Relaxed surfaces of LaNb8O14 (Pbam)

Miller indices refer to the conventional cell with roughly a = 9.3 Å, b = 10.4 Å, c = 6.0 Å. A slab's termination, or an adsorbate's site, needn't be the most stable one. Unless it was free, the lattice is the bulk crystal's, which may come from another functional.

A (110) slab with OH added as an adsorbate (1 H, 4 La, 32 Nb and 57 O atoms), relaxed in RPBE with the first 70 atoms held:
94
Lattice="6.0379 0 0 0 13.968 0 0 0 29.5211" pbc="T T F"
O 3.019 5.525 5.735
La 0 4.281 6.93
O 3.019 8.542 6.971
Nb 3.019 6.658 7.136
O 0 8.892 7.166
O 1.329 2.608 7.613
O 4.709 2.608 7.613
Nb 0 1.033 8.1
O 1.41 6.511 8.163
O 4.628 6.511 8.163
O 1.54 13.583 8.295
O 4.498 13.583 8.295
Nb 1.355 8.784 8.571
Nb 4.683 8.784 8.571
Nb 3.019 12.205 8.636
O 1.58 10.808 8.812
O 4.458 10.808 8.812
O 0 4.379 9.253
Nb 1.392 2.916 9.7
Nb 4.646 2.916 9.7
O 3.019 4.384 9.681
Nb 0 6.518 9.728
O 3.019 1.547 10.04
O 3.019 8.531 10.04
Nb 1.392 0.179 10.38
Nb 4.646 0.179 10.38
Nb 0 10.545 10.352
O 3.019 12.679 10.399
O 0 12.705 10.899
O 1.457 6.238 11.297
O 4.581 6.238 11.297
Nb 1.392 8.346 11.438
Nb 4.646 8.346 11.438
Nb 3.019 4.863 11.568
O 1.476 3.541 11.767
O 4.561 3.541 11.767
O 1.476 10.469 11.829
O 4.561 10.469 11.829
Nb 0 2.082 12.006
O 1.457 0.554 12.459
O 4.581 0.554 12.459
O 0 7.991 12.928
O 3.019 8.491 12.899
Nb 3.019 10.419 13.165
La 0 5.428 13.511
O 3.019 5.428 13.511
La 0 12.412 13.511
O 3.019 12.412 13.511
Nb 3.019 0.438 13.856
O 3.019 2.366 14.122
O 0 2.866 14.093
O 1.457 10.302 14.562
O 4.581 10.302 14.562
Nb 0 8.775 15.015
O 1.476 0.387 15.192
O 4.561 0.387 15.192
O 1.476 7.316 15.254
O 4.561 7.316 15.254
Nb 3.019 5.994 15.453
Nb 1.392 2.511 15.583
Nb 4.646 2.511 15.583
O 1.457 4.619 15.725
O 4.581 4.619 15.725
O 0 12.119 16.122
Nb 1.392 10.678 16.641
Nb 4.646 10.678 16.641
O 3.019 12.145 16.622
Nb 0 0.312 16.669
O 3.019 2.325 16.981
O 3.019 9.309 16.981
Nb 6.036 4.373 17.246
O 3.018 6.412 17.398
Nb 1.413 7.925 17.419
Nb 4.625 7.92 17.407
O 0.002 6.465 17.574
O 4.558 0.062 18.133
O 1.434 0.027 18.269
Nb 1.35 2.114 18.414
Nb 4.65 2.139 18.386
Nb 2.934 12.519 18.575
O 1.459 4.279 18.732
O 4.556 4.295 18.722
O 4.582 11.347 18.704
O 1.428 11.333 18.846
Nb 6.021 9.657 18.995
O 1.425 8.382 19.324
O 4.594 8.382 19.316
Nb 3.01 4.318 19.797
O 5.991 1.707 19.863
La 5.697 13.292 20.047
O 3.005 2.487 20.08
O 3.453 13.12 20.344
O 3.012 5.467 21.339
H 3.007 6.44 21.279

A (110) slab with H added as an adsorbate (1 H, 4 La, 32 Nb and 56 O atoms), relaxed in RPBE with the first 70 atoms held:
93
Lattice="6.0379 0 0 0 13.968 0 0 0 29.5211" pbc="T T F"
O 3.019 5.525 5.735
La 0 4.281 6.93
O 3.019 8.542 6.971
Nb 3.019 6.658 7.136
O 0 8.892 7.166
O 1.329 2.608 7.613
O 4.709 2.608 7.613
Nb 0 1.033 8.1
O 1.41 6.511 8.163
O 4.628 6.511 8.163
O 1.54 13.583 8.295
O 4.498 13.583 8.295
Nb 1.355 8.784 8.571
Nb 4.683 8.784 8.571
Nb 3.019 12.205 8.636
O 1.58 10.808 8.812
O 4.458 10.808 8.812
O 0 4.379 9.253
Nb 1.392 2.916 9.7
Nb 4.646 2.916 9.7
O 3.019 4.384 9.681
Nb 0 6.518 9.728
O 3.019 1.547 10.04
O 3.019 8.531 10.04
Nb 1.392 0.179 10.38
Nb 4.646 0.179 10.38
Nb 0 10.545 10.352
O 3.019 12.679 10.399
O 0 12.705 10.899
O 1.457 6.238 11.297
O 4.581 6.238 11.297
Nb 1.392 8.346 11.438
Nb 4.646 8.346 11.438
Nb 3.019 4.863 11.568
O 1.476 3.541 11.767
O 4.561 3.541 11.767
O 1.476 10.469 11.829
O 4.561 10.469 11.829
Nb 0 2.082 12.006
O 1.457 0.554 12.459
O 4.581 0.554 12.459
O 0 7.991 12.928
O 3.019 8.491 12.899
Nb 3.019 10.419 13.165
La 0 5.428 13.511
O 3.019 5.428 13.511
La 0 12.412 13.511
O 3.019 12.412 13.511
Nb 3.019 0.438 13.856
O 3.019 2.366 14.122
O 0 2.866 14.093
O 1.457 10.302 14.562
O 4.581 10.302 14.562
Nb 0 8.775 15.015
O 1.476 0.387 15.192
O 4.561 0.387 15.192
O 1.476 7.316 15.254
O 4.561 7.316 15.254
Nb 3.019 5.994 15.453
Nb 1.392 2.511 15.583
Nb 4.646 2.511 15.583
O 1.457 4.619 15.725
O 4.581 4.619 15.725
O 0 12.119 16.122
Nb 1.392 10.678 16.641
Nb 4.646 10.678 16.641
O 3.019 12.145 16.622
Nb 0 0.312 16.669
O 3.019 2.325 16.981
O 3.019 9.309 16.981
Nb 6.037 4.375 17.253
O 3.018 6.404 17.396
Nb 1.414 7.923 17.421
Nb 4.623 7.918 17.407
O 0.001 6.462 17.567
O 4.561 0.06 18.129
O 1.429 0.025 18.265
Nb 1.345 2.106 18.409
Nb 4.655 2.13 18.38
Nb 2.934 12.515 18.576
O 4.58 11.35 18.703
O 1.424 4.289 18.8
O 4.589 4.301 18.785
O 1.427 11.336 18.847
Nb 6.018 9.66 18.993
O 1.424 8.391 19.312
O 4.592 8.389 19.304
Nb 3.01 4.252 19.797
O 5.991 1.699 19.864
O 3.007 2.423 20.014
La 5.697 13.291 20.053
O 3.451 13.126 20.341
H 3.018 5.054 21.414

A (110) slab with S added as an adsorbate (4 La, 32 Nb, 56 O and 1 S atoms), relaxed in RPBE with the first 70 atoms held:
93
Lattice="6.0379 0 0 0 13.968 0 0 0 29.5211" pbc="T T F"
O 3.019 5.525 5.735
La 0 4.281 6.93
O 3.019 8.542 6.971
Nb 3.019 6.658 7.136
O 0 8.892 7.166
O 1.329 2.608 7.613
O 4.709 2.608 7.613
Nb 0 1.033 8.1
O 1.41 6.511 8.163
O 4.628 6.511 8.163
O 1.54 13.583 8.295
O 4.498 13.583 8.295
Nb 1.355 8.784 8.571
Nb 4.683 8.784 8.571
Nb 3.019 12.205 8.636
O 1.58 10.808 8.812
O 4.458 10.808 8.812
O 0 4.379 9.253
Nb 1.392 2.916 9.7
Nb 4.646 2.916 9.7
O 3.019 4.384 9.681
Nb 0 6.518 9.728
O 3.019 1.547 10.04
O 3.019 8.531 10.04
Nb 1.392 0.179 10.38
Nb 4.646 0.179 10.38
Nb 0 10.545 10.352
O 3.019 12.679 10.399
O 0 12.705 10.899
O 1.457 6.238 11.297
O 4.581 6.238 11.297
Nb 1.392 8.346 11.438
Nb 4.646 8.346 11.438
Nb 3.019 4.863 11.568
O 1.476 3.541 11.767
O 4.561 3.541 11.767
O 1.476 10.469 11.829
O 4.561 10.469 11.829
Nb 0 2.082 12.006
O 1.457 0.554 12.459
O 4.581 0.554 12.459
O 0 7.991 12.928
O 3.019 8.491 12.899
Nb 3.019 10.419 13.165
La 0 5.428 13.511
O 3.019 5.428 13.511
La 0 12.412 13.511
O 3.019 12.412 13.511
Nb 3.019 0.438 13.856
O 3.019 2.366 14.122
O 0 2.866 14.093
O 1.457 10.302 14.562
O 4.581 10.302 14.562
Nb 0 8.775 15.015
O 1.476 0.387 15.192
O 4.561 0.387 15.192
O 1.476 7.316 15.254
O 4.561 7.316 15.254
Nb 3.019 5.994 15.453
Nb 1.392 2.511 15.583
Nb 4.646 2.511 15.583
O 1.457 4.619 15.725
O 4.581 4.619 15.725
O 0 12.119 16.122
Nb 1.392 10.678 16.641
Nb 4.646 10.678 16.641
O 3.019 12.145 16.622
Nb 0 0.312 16.669
O 3.019 2.325 16.981
O 3.019 9.309 16.981
Nb 0 4.363 17.299
O 3.019 6.4 17.388
Nb 1.418 7.915 17.427
Nb 4.62 7.915 17.427
O 0 6.474 17.577
O 1.424 0.027 18.213
O 4.613 0.027 18.213
Nb 1.384 2.136 18.401
Nb 4.654 2.136 18.401
Nb 3.019 12.484 18.647
O 1.416 4.246 18.782
O 4.622 4.246 18.782
O 1.428 11.343 18.798
O 4.609 11.343 18.798
Nb 0 9.656 19.002
O 1.446 8.404 19.307
O 4.592 8.404 19.307
O 0 1.679 19.856
O 3.019 2.333 19.938
Nb 3.019 4.237 19.888
La 0 13.346 20.007
O 3.019 13.158 20.359
S 3.019 5.125 21.887

A (110) slab (4 La, 32 Nb and 56 O atoms), relaxed in r2SCAN with the first 36 atoms held:
92
Lattice="5.9779 0 0 0 13.7852 0 0 0 29.3299" pbc="T T F"
O 0 11.908 12.094
O 1.439 4.496 12.497
O 4.539 4.496 12.497
Nb 1.379 2.409 12.627
Nb 4.599 2.409 12.627
Nb 2.989 5.843 12.753
O 1.462 0.304 13.008
O 4.515 0.304 13.008
O 1.462 7.146 12.951
O 4.515 7.146 12.951
Nb 0 8.591 13.186
O 1.439 10.106 13.637
O 4.539 10.106 13.637
O 2.989 2.267 14.079
O 0 2.752 14.106
Nb 2.989 0.348 14.325
La 0 5.275 14.665
O 2.989 5.275 14.665
La 0 12.168 14.665
O 2.989 12.168 14.665
Nb 2.989 10.202 15.005
O 0 7.798 15.224
O 2.989 8.283 15.251
O 1.439 0.444 15.693
O 4.539 0.444 15.693
Nb 0 1.959 16.144
O 1.462 10.246 16.322
O 4.515 10.246 16.322
O 1.462 3.404 16.379
O 4.515 3.404 16.379
Nb 2.989 4.707 16.577
Nb 1.379 8.141 16.703
Nb 4.599 8.141 16.703
O 1.439 6.054 16.833
O 4.539 6.054 16.833
O 0 12.427 17.236
O 2.989 12.959 7.893
O 2.989 2.355 8.157
La 0 13.066 8.27
O 0 1.59 8.412
Nb 2.989 4.136 8.639
O 1.438 8.219 8.933
O 4.54 8.219 8.933
Nb 0 9.475 9.249
O 1.267 4.207 9.37
O 4.711 4.207 9.37
O 1.41 11.161 9.45
O 4.567 11.161 9.45
Nb 2.989 12.332 9.612
Nb 1.408 2.077 9.813
Nb 4.57 2.077 9.813
O 1.421 13.765 10.034
O 4.557 13.765 10.034
O 0 6.306 10.685
O 2.989 6.184 10.799
Nb 1.404 7.735 10.799
Nb 4.574 7.735 10.799
Nb 0 4.236 10.965
O 2.989 2.1 11.297
O 2.989 9.118 11.295
Nb 0 0.242 11.589
Nb 1.385 10.462 11.56
Nb 4.593 10.462 11.56
O 2.989 11.878 11.582
O 2.989 12.386 17.572
Nb 1.366 0.074 17.729
Nb 4.612 0.074 17.729
Nb 0 10.296 17.803
O 2.989 1.415 18.056
O 2.989 8.174 18.136
Nb 0 6.323 18.294
Nb 1.403 2.74 18.426
Nb 4.575 2.74 18.426
O 2.989 4.251 18.519
O 0 4.193 18.817
O 1.581 10.523 19.295
O 4.397 10.523 19.295
Nb 2.989 11.916 19.35
Nb 1.337 8.514 19.538
Nb 4.641 8.514 19.538
O 1.537 13.265 19.759
O 4.44 13.265 19.759
O 1.328 6.252 19.89
O 4.65 6.252 19.89
Nb 0 0.895 20.001
O 1.313 2.453 20.465
O 4.665 2.453 20.465
Nb 2.989 6.279 20.785
O 0 8.584 20.94
La 0 4.175 21.127
O 2.989 8.133 21.061
O 2.989 5.127 22.151

A (111) slab (6 La, 48 Nb and 84 O atoms), relaxed in r2SCAN with the first 64 atoms held:
138
Lattice="10.9362 0 0 3.2676 11.4553 0 0 0 29.9633" pbc="T T F"
O 6.978 4.137 12.323
Nb 4.612 0.188 12.428
O 6.482 1.027 12.363
O 8.926 9.833 12.389
O 8.075 7.077 12.49
O 3.634 2.066 12.742
La 4.401 4.893 12.73
O 9.869 4.893 12.73
O 5.168 7.72 12.719
O 10.672 7.812 12.704
O 6.035 10.62 12.73
La 11.503 10.62 12.73
O 9.067 1.974 12.756
O 11.663 2.709 12.971
Nb 4.19 9.598 13.032
O 1.824 5.648 13.138
O 13.256 8.758 13.098
O 14.08 11.408 13.072
Nb 7.316 2.54 13.703
Nb 8.024 5.288 13.721
Nb 8.988 8.253 13.724
Nb 9.954 3.32 14.165
O 6.154 5.755 14.422
O 5.404 3.084 14.491
O 4.561 0.326 14.596
O 7.232 8.699 14.723
Nb 3.648 2.023 14.758
Nb 5.32 7.744 14.783
O 3.57 6.649 14.922
Nb 6.119 10.465 14.854
O 1.965 0.949 15.041
O 7.468 0.903 14.96
O 2.767 3.799 14.982
O 9.003 6.695 15.004
O 9.869 9.527 14.982
Nb 2.683 8.588 15.109
Nb 1.886 5.575 15.205
O 12.506 10.355 15.24
Nb 3.482 11.31 15.181
O 11.91 7.272 15.367
O 10.316 1.843 15.542
O 11.066 4.514 15.473
Nb 6.517 4.279 15.798
Nb 8.446 2.31 16.242
Nb 10.75 10.8 16.24
Nb 9.155 5.058 16.26
O 3.71 1.95 16.825
O 5.658 7.645 16.891
Nb 4.612 9.456 16.931
O 6.482 10.295 16.865
O 4.808 4.889 16.992
La 1.133 2.705 17.233
O 6.601 2.705 17.233
O 1.901 5.532 17.222
O 7.404 5.624 17.207
O 2.767 8.433 17.233
La 8.235 8.433 17.233
O 3.634 11.334 17.244
O 9.067 11.242 17.259
O 8.395 0.521 17.474
Nb 11.859 7.41 17.535
O 9.493 3.461 17.641
O 9.989 6.571 17.601
O 10.812 9.22 17.575
O 9.623 3.16 7.889
O 8.803 0.561 8.041
O 10.075 6.534 7.968
O 6.922 4.126 8.228
O 12.343 9.074 8.163
O 6.122 1.387 8.257
Nb 7.88 2.526 8.272
O 1.273 4.239 8.329
O 8.298 9.878 8.254
La 7.955 7.447 8.416
Nb 4.254 0.377 8.497
La 0.871 1.838 8.522
O 3.153 2.125 8.627
O 5.597 11.066 8.584
Nb 10.476 4.864 9.15
Nb 11.29 7.664 9.185
Nb 12.153 10.619 9.256
O 6.018 6.366 9.431
Nb 2.182 5.46 9.645
O 8.563 5.398 10.038
O 7.839 2.614 10.118
O 9.504 8.046 10.079
O 10.47 10.959 10.178
Nb 6.093 1.294 10.342
Nb 6.691 4.617 10.283
O 6.84 8.81 10.323
Nb 8.574 10.015 10.277
O 10.736 3.116 10.435
O 9.99 0.144 10.486
O 5.217 3.262 10.508
Nb 5.926 10.749 10.512
Nb 3.505 2.055 10.652
O 12.074 9.01 10.705
O 1.599 1.117 10.766
Nb 5.236 7.571 10.773
O 4.319 9.321 10.831
O 3.428 6.67 10.873
O 2.606 4.02 10.982
Nb 9.81 6.477 11.353
Nb 11.7 4.511 11.719
Nb 12.454 7.278 11.724
Nb 10.756 1.521 11.788
Nb 4.044 0.323 18.219
Nb 4.762 3.089 18.216
Nb 5.726 6.028 18.339
Nb 6.676 1.051 18.72
O 2.095 0.871 18.901
O 2.879 3.56 18.855
Nb 3.607 11.316 19.15
O 11.345 4.296 19.183
Nb 2.087 5.488 19.163
O 4.517 9.637 19.18
O 3.913 6.584 19.267
O 7.036 7.271 19.349
Nb 2.778 8.298 19.259
O 7.66 10.017 19.28
O 5.829 4.52 19.485
Nb 9.497 3.254 19.597
Nb 10.534 6.253 19.612
O 10.591 1.649 19.738
Nb 11.086 9.089 19.688
O 12.96 10.164 19.742
O 7.805 2.473 19.866
O 10.232 10.974 19.886
Nb 3.226 2.059 20.38
Nb 8.212 8.49 20.408
O 9.273 4.789 20.575
Nb 5.785 2.815 20.811
Nb 5.083 0.067 20.942
O 10.064 7.794 20.897
O 3.259 0.486 21.5
O 4.056 3.417 21.49
O 8.187 9.613 21.847
O 6.084 1.296 22.012

A (101) slab (6 La, 48 Nb and 84 O atoms), relaxed in r2SCAN with the first 62 atoms held:
138
Lattice="10.3036 0 0 0 10.9362 0 0 0 30.6694" pbc="T T F"
Nb 0.788 1.152 12.105
Nb 8.608 4.021 12.155
Nb 1.691 9.45 12.18
Nb 4.364 6.746 12.299
O 3.638 8.616 12.725
O 7.689 0.201 12.826
O 2.614 0.265 12.784
O 7.011 3.108 12.751
O 2.538 5.768 12.838
O 1.859 2.861 12.912
O 7.766 5.704 12.879
O 8.789 8.289 12.939
Nb 9.515 10.159 13.365
Nb 3.457 1.948 13.508
Nb 6.843 7.455 13.483
Nb 5.94 4.817 13.558
O 9.446 3.958 14.047
O 6.009 9.366 13.954
O 0 1.067 14.083
O 5.152 1.067 14.083
La 0 6.535 14.083
O 0.858 9.112 14.12
O 4.294 3.704 14.212
Nb 4.364 8.254 14.608
Nb 6.847 0.186 14.658
Nb 3.461 5.616 14.683
Nb 0.788 2.912 14.802
O 1.514 4.782 15.228
O 2.614 1.933 15.341
O 7.766 7.303 15.329
O 2.538 7.367 15.287
O 8.444 10.21 15.254
O 7.689 1.87 15.382
O 6.666 4.454 15.442
O 3.293 9.963 15.415
Nb 5.94 6.324 15.868
Nb 8.613 3.62 15.986
Nb 1.695 9.05 16.011
Nb 9.515 0.983 16.061
O 6.009 0.124 16.549
O 9.446 5.532 16.457
La 5.152 2.701 16.586
O 4.294 5.278 16.623
O 0 8.169 16.586
O 5.152 8.169 16.586
O 0.858 10.806 16.715
Nb 0.788 4.419 17.111
Nb 1.691 1.782 17.186
Nb 8.608 7.288 17.161
Nb 4.364 10.014 17.305
O 3.638 0.948 17.731
O 2.614 3.532 17.79
O 7.689 3.468 17.832
O 7.011 6.375 17.757
O 2.538 9.035 17.844
O 8.789 0.62 17.945
O 1.859 6.129 17.918
O 7.766 8.972 17.885
Nb 9.515 2.49 18.37
Nb 3.457 5.216 18.514
Nb 6.843 10.722 18.489
Nb 5.94 8.084 18.564
O 7.072 3.003 7.424
O 8.669 5.398 7.83
O 1.878 10.535 7.903
O 4.153 1.153 7.981
O 7.768 8.072 8.047
Nb 5.942 1.855 8.502
Nb 6.928 4.508 8.588
Nb 9.366 6.943 8.659
Nb 3.5 10.384 8.727
O 5.889 6.255 9.009
O 9.489 0.888 9.144
O 10.266 8.721 9.1
O 5.187 9.315 9.123
O 0.634 5.962 9.238
La 10.269 3.229 9.436
Nb 6.603 8.063 9.498
Nb 4.413 4.85 9.6
Nb 3.528 2.248 9.724
Nb 0.68 10.559 9.689
O 2.465 4.034 9.892
O 6.734 1.194 10.209
O 1.519 1.531 10.218
O 7.864 3.997 10.25
O 3.333 6.592 10.339
O 8.409 6.903 10.251
O 7.673 9.54 10.421
O 2.622 9.756 10.371
Nb 5.968 3.055 10.838
Nb 8.621 0.366 10.943
Nb 1.68 5.836 10.964
Nb 9.488 8.677 11.057
O 9.441 2.252 11.503
O 5.998 7.83 11.511
O 4.345 1.962 11.604
O 0.06 4.784 11.558
O 5.133 4.888 11.556
O 0.865 7.528 11.684
La 5.181 10.384 11.732
La 0.029 9.789 18.938
O 6.017 1.708 18.986
O 10.285 4.348 19.113
O 5.212 4.452 19.111
O 9.497 7.274 19.065
O 0.846 1.406 19.158
O 4.29 6.984 19.166
Nb 4.336 0.559 19.612
Nb 6.832 3.401 19.706
Nb 3.469 8.87 19.727
Nb 0.816 6.181 19.832
O 2.521 10.633 20.248
O 8.485 2.644 20.331
O 7.773 10.416 20.298
O 3.257 2.333 20.419
O 2.712 5.24 20.42
O 6.671 7.705 20.451
O 1.582 8.042 20.46
O 7.617 5.202 20.777
Nb 8.68 6.988 20.945
Nb 5.832 9.613 20.981
Nb 9.565 4.386 21.069
Nb 1.451 1.173 21.171
La 5.117 6.007 21.234
O 5.786 3.274 21.431
O 4.337 8.348 21.525
O 0.035 10.857 21.546
O 5.114 0.515 21.569
O 0.738 2.982 21.661
Nb 8.652 9.788 21.942
Nb 4.214 2.293 22.01
Nb 1.777 4.728 22.082
Nb 0.79 7.381 22.168
O 2.616 1.165 22.623
O 9.305 8.083 22.688
O 3.517 3.838 22.839
O 7.03 9.638 22.766
O 1.921 6.233 23.245

A (121) slab (6 La, 48 Nb and 84 O atoms), relaxed in r2SCAN with the first 57 atoms held:
138
Lattice="10.9362 0 0 -4.401 14.3665 0 0 0 28.1906" pbc="T T F"
O -3.674 12.63 11.844
O 4.241 5.335 11.96
Nb 1.486 2.952 12.114
Nb 5.95 6.665 12.128
La 4.401 0.413 12.3
O 9.869 0.413 12.3
O 2.2 7.596 12.3
Nb -1.549 8.527 12.473
Nb 2.915 12.241 12.487
O 0.16 9.858 12.641
O 8.075 2.562 12.756
O 4.838 8.301 12.805
O 1.824 1.002 12.924
Nb 6.749 9.227 13.048
O 5.168 3.101 13.175
O -0.265 3.193 13.19
O 3.067 10.292 13.167
Nb 5.553 12.836 13.17
O -2.436 10.31 13.259
Nb -0.753 11.419 13.326
Nb 8.024 0.477 13.365
O 1.003 12.51 13.405
O 8.926 5.211 13.524
O 2.32 3.968 13.861
Nb 3.081 8.411 13.894
O 5.915 11.003 14.014
Nb 4.19 4.786 14.061
La 0.567 5.852 14.095
O 6.035 5.852 14.095
Nb 7.88 6.918 14.129
O -1.634 13.035 14.095
O 6.154 0.701 14.176
Nb 8.988 3.293 14.297
O -1.187 7.736 14.33
O 3.144 6.493 14.667
Nb 4.045 11.227 14.826
O 6.665 13.56 14.786
Nb 1.886 0.285 14.864
O 3.57 1.394 14.932
O 9.003 1.412 15.024
O 1.398 8.511 15
O 6.901 8.603 15.015
Nb 2.116 13.235 15.021
Nb 5.32 2.477 15.142
O -0.691 10.702 15.266
O 7.232 3.403 15.385
O 3.994 9.142 15.435
O 0.973 1.846 15.55
Nb 2.683 3.177 15.718
Nb 4.754 13.83 15.704
O -1.067 4.108 15.89
La -3.268 11.291 15.89
O 2.2 11.291 15.89
Nb 6.119 5.039 16.063
Nb -0.353 8.752 16.077
O 7.829 6.369 16.231
O 0.407 13.44 16.346
O 1.259 1.116 7.941
O -0.88 3.311 8.243
O 2.315 14.28 8.377
O 2.213 3.777 8.801
Nb -0.396 1.403 8.899
La 8.053 4.212 8.958
O 0.493 6.074 9.166
O -2.867 11.788 9.242
Nb 1.541 12.556 9.173
Nb 2.218 1.933 9.431
O 6.015 2.837 9.623
O 8.224 6.528 9.617
Nb -0.982 12.64 9.583
Nb 0.493 3.983 9.677
O 6.135 13.789 9.655
O 8.521 1.732 9.89
Nb 6.71 0.968 9.967
O 1.429 8.661 10.037
O 0.601 14.005 10.17
O 5.527 7.573 10.322
Nb 6.559 11.957 10.301
O 2.516 0.03 10.372
Nb 7.473 8.227 10.428
O -1.564 9.23 10.485
Nb 0.101 10.327 10.553
O 2.018 11.272 10.597
O 9.494 4.268 10.713
Nb 1.062 6.861 10.694
La 3.787 9.271 10.874
O 6.41 10.016 10.956
Nb 0.742 0.374 11.217
O 3.431 2.647 11.158
Nb 5.135 3.623 11.271
O 6.774 4.876 11.294
O 1.318 4.934 11.418
O -0.828 12.04 11.447
O 4.66 11.964 11.417
Nb 9.807 2.388 11.461
Nb 8.532 5.982 11.587
O 2.665 14.243 11.65
O -0.498 6.862 11.808
O 1.624 4.811 16.443
O -0.037 6.732 16.458
O 5.055 11.864 16.501
Nb 3.535 5.749 16.727
O -2.481 14.014 16.73
O 2.992 14.066 16.685
Nb 6.857 7.971 16.79
Nb 2.277 9.342 16.771
O 5.285 6.825 16.863
Nb 0.396 11.379 16.945
O 5.554 1.655 17.022
O -2.263 8.979 16.973
Nb -0.064 4.871 17.382
O 2.558 7.513 17.482
O 9.992 0.507 17.622
Nb 1.008 1.432 17.582
La 7.871 2.126 17.557
O 2.731 2.377 17.661
O -1.459 11.647 17.718
Nb 4.555 3.445 17.755
O 6.24 9.54 17.823
O 6.479 4.104 17.873
O 7.047 12.153 18.141
Nb 1.116 14.175 18.11
O 0.034 3.103 18.167
Nb 5.133 11.074 18.349
O 3.397 10.286 18.365
O 3.637 4.984 18.51
Nb 0.876 7.63 18.482
Nb -1.156 9.836 18.569
O 1.366 12.288 18.581
Nb -2.295 13.451 18.601
O -0.321 5.96 18.879
O -0.546 14.287 19.03
O 6.836 0.715 19.071
Nb 5.994 13.595 19.06
Nb 1.402 10.254 19.325
O 1.669 8.423 20.016
O 5.198 11.989 19.996
O -0.371 10.467 20.194

A (021) slab (6 La, 48 Nb and 84 O atoms), relaxed in r2SCAN with the first 62 atoms held:
138
Lattice="9.1578 0 0 0 15.7831 0 0 0 29.3152" pbc="T T F"
Nb 5.677 7.83 12.036
Nb 8.06 15.722 12.036
Nb 3.427 6.196 12.252
O 7.02 6.196 12.344
Nb 1.152 14.088 12.252
O 6.717 14.088 12.344
O 0 4.462 12.706
O 4.579 4.462 12.706
O 0 12.354 12.706
O 4.579 12.354 12.706
O 2.138 2.729 13.068
O 2.441 10.62 13.068
Nb 5.731 2.728 13.16
Nb 8.006 10.62 13.16
Nb 3.481 1.094 13.377
Nb 1.098 8.986 13.377
O 7.064 1.21 13.511
O 6.673 9.101 13.511
O 9.12 7.275 13.632
O 4.617 15.167 13.632
O 4.541 7.325 13.69
O 0.038 15.217 13.69
Nb 8.106 5.569 13.99
Nb 5.631 13.461 13.99
O 2.437 5.676 14.115
O 2.142 13.568 14.115
Nb 3.427 3.757 14.354
O 7.02 3.848 14.368
Nb 1.152 11.649 14.354
O 6.717 11.74 14.368
La 0 2.198 14.658
La 4.579 10.09 14.658
O 2.138 0.548 14.948
O 2.441 8.44 14.948
Nb 5.731 0.639 14.961
Nb 8.006 8.531 14.961
O 7.016 6.612 15.201
O 6.721 14.503 15.201
Nb 3.527 6.719 15.325
Nb 1.052 14.61 15.325
O 9.12 4.963 15.625
O 4.617 12.854 15.625
O 4.541 5.013 15.683
O 0.038 12.904 15.683
O 2.094 3.187 15.805
O 2.485 11.078 15.805
Nb 5.677 3.302 15.938
Nb 8.06 11.194 15.938
Nb 3.427 1.668 16.155
O 7.02 1.668 16.247
Nb 1.152 9.56 16.155
O 6.717 9.559 16.247
O 0 7.826 16.609
O 4.579 7.826 16.609
O 0 15.717 16.609
O 4.579 15.717 16.609
O 2.441 6.092 16.971
O 2.138 13.983 16.971
Nb 8.006 6.091 17.063
Nb 5.731 13.983 17.063
Nb 1.098 4.458 17.279
Nb 3.481 12.349 17.279
O 4.752 6.138 7.93
O 8.985 14.029 7.93
O 4.854 0.871 9.005
O 8.956 1.039 8.982
O 8.882 8.762 9.005
O 4.781 8.931 8.982
Nb 5.78 7.244 9.174
Nb 7.956 15.135 9.174
O 2.21 7.143 9.294
O 2.369 15.035 9.294
Nb 3.603 5.663 9.382
Nb 0.976 13.554 9.382
O 4.689 3.872 9.728
O 7.237 5.819 9.684
O 9.048 11.764 9.728
O 6.5 13.71 9.684
Nb 5.478 2.151 10.137
O 1.989 2.417 10.136
Nb 8.259 10.043 10.137
O 2.59 10.308 10.136
Nb 1.11 0.483 10.26
Nb 3.469 8.375 10.26
La 0.079 6.915 10.5
La 4.5 14.806 10.5
O 6.732 0.542 10.633
O 7.005 8.434 10.633
O 2.061 5.022 10.97
Nb 5.847 5.169 10.993
O 2.518 12.914 10.97
Nb 7.89 13.06 10.993
O 6.741 3.229 11.29
O 6.996 11.12 11.29
Nb 1.186 3.303 11.521
Nb 3.393 11.195 11.521
O 4.537 1.656 11.726
O 0.042 9.548 11.726
O 0.078 1.668 11.842
O 4.501 9.559 11.842
O 2.155 7.753 11.927
O 2.424 15.645 11.927
O 9.078 2.781 17.281
O 6.775 4.616 17.252
O 4.659 10.673 17.281
O 6.962 12.508 17.252
Nb 8.074 1.092 17.762
Nb 5.663 8.984 17.762
O 2.333 1.072 18.019
O 2.245 8.963 18.019
O 5.106 3.197 18.151
O 8.63 11.089 18.151
Nb 1.189 7.101 18.285
O 6.605 7.288 18.346
Nb 3.389 14.992 18.285
O 7.132 15.179 18.346
La 4.627 5.536 18.401
La 9.11 13.427 18.401
Nb 7.804 3.922 18.827
Nb 5.933 11.814 18.827
Nb 3.688 2.139 18.875
O 2.535 3.8 18.908
Nb 0.891 10.03 18.875
O 2.044 11.692 18.908
O 7.997 1.974 19.439
O 5.74 9.865 19.439
O 4.568 0.474 19.497
O 0.011 8.365 19.497
O 2.566 6.452 19.666
O 2.013 14.344 19.666
O 6.618 5.085 19.923
Nb 8.055 6.544 19.852
O 7.118 12.976 19.923
Nb 5.681 14.435 19.852
Nb 1.252 5.063 20.03
Nb 3.327 12.954 20.03
O 0.017 5.843 21.295
O 4.562 13.735 21.295
